Relaxed structures: Pm-3m FeNi3(100) on Pbcn Mo2C(111)

4 cells of FeNi3(100) on 1 of Mo2C(111), with [001] along [10-1]; the film is strained by +2.5% and −2.5% in the plane and +0.0% along its normal. The learned potential PET-MAD placed the film on the substrate, for up to three pairs of terminations. DFT then relaxed up to 6 Å on each side of the interface, with the rest of the substrate held and the rest of the film rigid, and the same atoms of each slab alone.

The interface (16 C, 16 Fe, 32 Mo and 48 Ni atoms), relaxed in r2SCAN+rVV10:
112
Lattice="7.0287 0 0 -3.1709 6.985 0 0 0 38.4" pbc="T T F"
C 0.022 0.194 6.835
Mo -0.17 2.314 6.825
Mo 2.11 0.304 7
C -1.489 3.854 6.967
Mo 5.05 0.101 7.435
C 3.545 1.608 7.579
C 1.997 5.015 7.646
Mo 4.08 5.192 7.602
Mo -0.072 5.028 7.976
Mo 2.075 2.986 8.169
Mo 4.972 2.689 8.678
Mo 0.218 0.824 8.999
Mo 3.099 0.556 9.516
Mo 2.129 5.606 9.791
C 1.654 2.014 9.971
C 0.052 5.465 9.989
Mo -2.04 5.305 10.177
Mo 0.214 3.433 10.558
C 5.165 3.28 10.728
C 3.583 6.79 10.758
Mo 3.092 3.183 10.973
Mo 5.301 1.25 11.249
Mo 1.189 0.937 11.737
Mo 0.185 6.069 11.998
Mo 3.108 5.756 12.515
Mo -1.729 3.808 12.754
C 4.809 0.183 13.023
C 3.226 3.672 12.991
Mo 1.14 3.545 13.18
Mo 3.399 1.659 13.582
C -0.281 5.03 13.732
C 1.309 1.532 13.792
Mo 6.243 1.356 14.016
Mo -1.758 6.441 14.241
Mo 1.195 6.085 14.813
Mo 3.356 4.309 14.989
Mo -0.738 3.974 15.445
Mo 1.503 1.995 15.822
C -0.632 1.872 15.99
C -2.198 5.45 15.971
Mo 4.277 1.686 16.316
Mo 3.356 6.878 16.646
C 2.904 3.179 16.761
Mo -0.745 6.567 17.034
C 1.327 6.67 16.95
Mo 1.447 4.543 17.243
Mo 4.411 4.3 17.601
Mo -0.53 2.735 17.82
Fe 1.43 6.468 19.094
Ni -0.444 4.783 19.242
Fe -2.257 6.399 19.258
Ni 2.775 0.988 19.352
Fe 1.34 2.839 19.397
Ni 6.332 1.05 19.457
Fe 4.475 2.665 19.506
Ni 2.947 4.628 19.519
Ni -0.587 2.868 21.021
Ni 4.546 1.004 21.146
Ni 1.061 1.08 21.123
Ni 1.195 4.615 21.114
Ni 4.777 4.597 21.064
Ni -0.451 6.326 21.108
Ni 2.885 2.812 21.201
Ni 3.071 6.315 21.154
Fe 4.681 2.827 22.835
Fe -2.198 6.312 22.845
Ni 2.806 1.071 22.883
Ni 6.329 1.087 22.852
Fe 1.112 2.831 22.857
Ni -0.541 4.569 22.857
Ni 2.992 4.567 22.863
Fe 1.303 6.299 22.878
Ni 1.053 1.076 24.61
Ni 4.567 1.076 24.61
Ni -0.618 2.822 24.61
Ni 2.896 2.822 24.61
Ni 1.225 4.569 24.61
Ni 4.739 4.569 24.61
Ni -0.447 6.315 24.61
Ni 3.068 6.315 24.61
Ni 2.81 1.076 26.362
Ni 6.324 1.076 26.362
Fe 1.139 2.822 26.362
Fe 4.653 2.822 26.362
Ni -0.532 4.569 26.362
Ni 2.982 4.569 26.362
Fe -2.204 6.315 26.362
Fe 1.311 6.315 26.362
Ni 1.053 1.076 28.115
Ni 4.567 1.076 28.115
Ni -0.618 2.822 28.115
Ni 2.896 2.822 28.115
Ni 1.225 4.569 28.115
Ni 4.739 4.569 28.115
Ni -0.447 6.315 28.115
Ni 3.068 6.315 28.115
Ni 2.81 1.076 29.867
Ni 6.324 1.076 29.867
Fe 1.139 2.822 29.867
Fe 4.653 2.822 29.867
Ni -0.532 4.569 29.867
Ni 2.982 4.569 29.867
Fe -2.204 6.315 29.867
Fe 1.311 6.315 29.867
Ni 1.053 1.076 31.619
Ni 4.567 1.076 31.619
Ni -0.618 2.822 31.619
Ni 2.896 2.822 31.619
Ni 1.225 4.569 31.619
Ni 4.739 4.569 31.619
Ni -0.447 6.315 31.619
Ni 3.068 6.315 31.619

The strained slab of Pm-3m FeNi3(100) alone (16 Fe and 48 Ni atoms), relaxed in r2SCAN+rVV10:
64
Lattice="7.0287 0 0 -3.1709 6.985 0 0 0 25.6" pbc="T T F"
Fe 1.146 2.794 6.648
Fe 4.66 2.794 6.648
Fe -2.197 6.287 6.648
Fe 1.318 6.287 6.648
Ni 2.817 1.048 6.749
Ni 6.332 1.048 6.749
Ni -0.525 4.54 6.749
Ni 2.989 4.54 6.749
Ni 1.06 1.048 8.418
Ni 4.574 1.048 8.418
Ni -0.611 2.794 8.419
Ni 2.903 2.794 8.419
Ni 1.232 4.54 8.418
Ni 4.746 4.54 8.418
Ni -0.44 6.287 8.419
Ni 3.075 6.287 8.419
Ni 2.817 1.048 10.179
Ni 6.332 1.048 10.179
Fe 1.146 2.794 10.169
Fe 4.66 2.794 10.169
Ni -0.525 4.54 10.179
Ni 2.989 4.54 10.179
Fe -2.197 6.287 10.169
Fe 1.318 6.287 10.169
Ni 1.06 1.048 11.924
Ni 4.574 1.048 11.924
Ni -0.611 2.794 11.924
Ni 2.903 2.794 11.924
Ni 1.232 4.54 11.924
Ni 4.746 4.54 11.924
Ni -0.44 6.287 11.924
Ni 3.075 6.287 11.924
Ni 2.817 1.048 13.676
Ni 6.332 1.048 13.676
Fe 1.146 2.794 13.676
Fe 4.66 2.794 13.676
Ni -0.525 4.54 13.676
Ni 2.989 4.54 13.676
Fe -2.197 6.287 13.676
Fe 1.318 6.287 13.676
Ni 1.06 1.048 15.429
Ni 4.574 1.048 15.429
Ni -0.611 2.794 15.429
Ni 2.903 2.794 15.429
Ni 1.232 4.54 15.429
Ni 4.746 4.54 15.429
Ni -0.44 6.287 15.429
Ni 3.075 6.287 15.429
Ni 2.817 1.048 17.181
Ni 6.332 1.048 17.181
Fe 1.146 2.794 17.181
Fe 4.66 2.794 17.181
Ni -0.525 4.54 17.181
Ni 2.989 4.54 17.181
Fe -2.197 6.287 17.181
Fe 1.318 6.287 17.181
Ni 1.06 1.048 18.933
Ni 4.574 1.048 18.933
Ni -0.611 2.794 18.933
Ni 2.903 2.794 18.933
Ni 1.232 4.54 18.933
Ni 4.746 4.54 18.933
Ni -0.44 6.287 18.933
Ni 3.075 6.287 18.933

The interface (16 C, 16 Fe, 32 Mo and 48 Ni atoms), relaxed in r2SCAN+rVV10:
112
Lattice="7.0287 0 0 -3.1709 6.985 0 0 0 38.4" pbc="T T F"
Mo 1.798 4.07 6.783
Mo 3.946 2.787 7.069
Mo -0.032 2.372 7.537
C 0.052 0.264 7.665
C -1.506 3.855 7.681
Mo 2.095 0.374 7.828
Mo 5.077 0.156 8.203
Mo 4.085 5.262 8.356
C 1.955 5.098 8.523
C 3.582 1.587 8.624
Mo -0.158 5.016 8.788
Mo 2.105 3.032 9.13
Mo 5.071 2.724 9.608
Mo 0.206 0.863 9.862
Mo 3.1 0.551 10.399
Mo 2.132 5.628 10.602
C 0.054 5.464 10.84
C 1.637 1.989 10.896
Mo -2.032 5.326 11.032
Mo 0.208 3.455 11.432
C 5.16 3.302 11.626
C 3.581 6.793 11.615
Mo 3.09 3.176 11.865
Mo 5.285 1.235 12.097
Mo 1.189 0.937 12.612
Mo 0.169 6.07 12.856
Mo 3.122 5.753 13.374
Mo -1.719 3.804 13.646
C 4.83 0.232 13.818
C 3.217 3.692 13.906
Mo 1.137 3.537 14.106
Mo 3.369 1.664 14.436
C -0.297 4.977 14.618
C 1.304 1.52 14.689
Mo 6.26 1.406 14.881
Mo -1.763 6.408 15.066
Mo 1.17 6.159 15.505
Mo 3.421 4.185 15.95
Mo -0.754 3.935 16.425
Mo 1.455 1.967 16.762
C -2.191 5.347 16.878
C -0.592 1.899 17.084
Mo 4.36 1.798 17.152
Mo 3.39 6.775 17.291
C 1.336 6.743 17.542
Mo -0.716 6.589 17.605
Mo 1.459 4.646 17.658
C 2.932 3.143 17.983
Ni -0.611 1.645 19.165
Fe 4.713 3.335 19.323
Ni 2.861 1.571 19.351
Ni -0.484 4.919 19.488
Ni 3.064 4.986 19.542
Fe -2.226 6.749 19.532
Fe 1.428 6.776 19.47
Fe 1.189 3.168 19.558
Ni 4.641 1.514 21.125
Ni -0.379 6.743 21.148
Ni 1.086 1.464 21.207
Ni -0.595 3.198 21.186
Ni 2.977 3.225 21.229
Ni -2.223 4.957 21.22
Ni 1.273 4.973 21.204
Ni 3.101 6.727 21.224
Ni -0.664 1.466 22.941
Ni 2.868 1.471 22.923
Fe 1.185 3.218 22.93
Ni -0.476 4.971 22.934
Ni 3.033 4.968 22.945
Fe -2.143 6.711 22.937
Fe 1.354 6.723 22.929
Fe 4.71 3.215 22.954
Ni 1.105 1.473 24.686
Ni 4.619 1.473 24.686
Ni -0.566 3.22 24.686
Ni 2.948 3.22 24.686
Ni -2.238 4.966 24.686
Ni 1.277 4.966 24.686
Ni -0.395 6.712 24.686
Ni 3.12 6.712 24.686
Ni -0.652 1.473 26.438
Ni 2.862 1.473 26.438
Fe 1.191 3.22 26.438
Fe 4.705 3.22 26.438
Ni -0.48 4.966 26.438
Ni 3.034 4.966 26.438
Fe -2.152 6.712 26.438
Fe 1.363 6.712 26.438
Ni 1.105 1.473 28.191
Ni 4.619 1.473 28.191
Ni -0.566 3.22 28.191
Ni 2.948 3.22 28.191
Ni -2.238 4.966 28.191
Ni 1.277 4.966 28.191
Ni -0.395 6.712 28.191
Ni 3.12 6.712 28.191
Ni -0.652 1.473 29.943
Ni 2.862 1.473 29.943
Fe 1.191 3.22 29.943
Fe 4.705 3.22 29.943
Ni -0.48 4.966 29.943
Ni 3.034 4.966 29.943
Fe -2.152 6.712 29.943
Fe 1.363 6.712 29.943
Ni 1.105 1.473 31.695
Ni 4.619 1.473 31.695
Ni -0.566 3.22 31.695
Ni 2.948 3.22 31.695
Ni -2.238 4.966 31.695
Ni 1.277 4.966 31.695
Ni -0.395 6.712 31.695
Ni 3.12 6.712 31.695

The interface (16 C, 16 Fe, 32 Mo and 48 Ni atoms), relaxed in r2SCAN+rVV10:
112
Lattice="7.0287 0 0 -3.1709 6.985 0 0 0 38.4" pbc="T T F"
Mo 4.126 2.591 6.698
Mo -0.145 2.232 7.218
C 0.075 0.135 7.305
C -1.476 3.864 7.32
Mo 2.105 0.344 7.441
Mo 5.081 0.103 7.832
Mo 4.033 5.161 8.023
C 1.956 5.043 8.092
C 3.573 1.562 8.273
Mo -0.087 4.963 8.421
Mo 2.062 3.029 8.632
Mo 5.081 2.704 9.236
Mo 0.227 0.842 9.471
Mo 3.088 0.539 10.018
Mo 2.13 5.603 10.254
C 1.654 2.018 10.458
C 0.053 5.456 10.454
Mo -2.033 5.32 10.652
Mo 0.213 3.439 11.03
C 5.162 3.301 11.25
C 3.578 6.792 11.232
Mo 3.083 3.185 11.46
Mo 5.297 1.244 11.727
Mo 1.189 0.937 12.221
Mo 0.185 6.069 12.482
Mo 3.113 5.752 12.977
Mo -1.717 3.795 13.258
C 4.823 0.198 13.488
C 3.209 3.665 13.458
Mo 1.114 3.513 13.683
Mo 3.381 1.65 14.048
C 1.294 1.509 14.298
C -0.279 4.969 14.254
Mo 6.226 1.374 14.539
Mo -1.75 6.417 14.676
Mo 1.185 6.099 15.23
Mo 3.312 4.291 15.431
Mo -0.723 3.893 16.033
Mo 1.432 1.929 16.358
C -2.23 5.417 16.36
C -0.625 1.872 16.682
Mo 4.332 1.713 16.762
Mo 3.31 6.808 17.071
C 2.849 3.131 17.242
Mo -0.786 6.534 17.421
C 1.27 6.679 17.378
Mo 1.401 4.553 17.581
Mo 4.391 4.278 17.978
Fe 6.35 1.283 19.326
Ni 1.259 6.559 19.343
Fe 2.591 1.233 19.386
Fe -0.578 4.596 19.47
Ni -2.339 6.385 19.509
Ni 1.011 2.9 19.638
Ni 4.521 2.709 19.709
Fe 2.743 4.63 19.746
Ni -0.559 6.372 21.2
Ni 4.407 1.047 21.327
Ni 0.913 1.098 21.272
Ni -0.748 2.83 21.31
Ni 2.739 2.805 21.335
Ni 1.045 4.612 21.347
Ni 4.637 4.598 21.252
Ni 2.935 6.411 21.254
Fe 2.664 1.073 23.034
Fe 6.18 1.092 23.037
Ni 0.991 2.834 23.047
Ni 4.51 2.836 23.034
Fe -0.689 4.593 23.032
Fe 2.856 4.601 23.003
Ni -2.339 6.334 23.009
Ni 1.165 6.321 23.047
Ni 0.909 1.09 24.782
Ni 4.424 1.09 24.782
Ni -0.762 2.836 24.782
Ni 2.752 2.836 24.782
Ni 1.081 4.582 24.782
Ni 4.595 4.582 24.782
Ni -0.59 6.329 24.782
Ni 2.924 6.329 24.782
Fe 2.666 1.09 26.534
Fe 6.181 1.09 26.534
Ni 0.995 2.836 26.534
Ni 4.509 2.836 26.534
Fe -0.676 4.582 26.534
Fe 2.838 4.582 26.534
Ni -2.348 6.329 26.534
Ni 1.167 6.329 26.534
Ni 0.909 1.09 28.286
Ni 4.424 1.09 28.286
Ni -0.762 2.836 28.286
Ni 2.752 2.836 28.286
Ni 1.081 4.582 28.286
Ni 4.595 4.582 28.286
Ni -0.59 6.329 28.286
Ni 2.924 6.329 28.286
Fe 2.666 1.09 30.039
Fe 6.181 1.09 30.039
Ni 0.995 2.836 30.039
Ni 4.509 2.836 30.039
Fe -0.676 4.582 30.039
Fe 2.838 4.582 30.039
Ni -2.348 6.329 30.039
Ni 1.167 6.329 30.039
Ni 0.909 1.09 31.791
Ni 4.424 1.09 31.791
Ni -0.762 2.836 31.791
Ni 2.752 2.836 31.791
Ni 1.081 4.582 31.791
Ni 4.595 4.582 31.791
Ni -0.59 6.329 31.791
Ni 2.924 6.329 31.791
